Relaxed crystal structures

BaRh12B6 (R-3m), relaxed in r2SCAN:
{"group": "R-3m", "cell": {"a": 10.219, "c": 8.08}, "sites": [["Ba", "3a", 0, 0, 0], ["Rh", "18g", 0.3658, 0, 0.5], ["Rh", "18h", 0.0898, 0.9102, 0.3669], ["B", "18h", 0.1437, 0.8563, 0.6249]]}

La2Rh6B (Fm-3m), relaxed in PBEsol:
{"group": "Fm-3m", "cell": {"a": 8.272}, "sites": [["La", "8c", 0.25, 0.25, 0.25], ["Rh", "24e", 0.2566, 0, 0], ["B", "4a", 0, 0, 0]]}
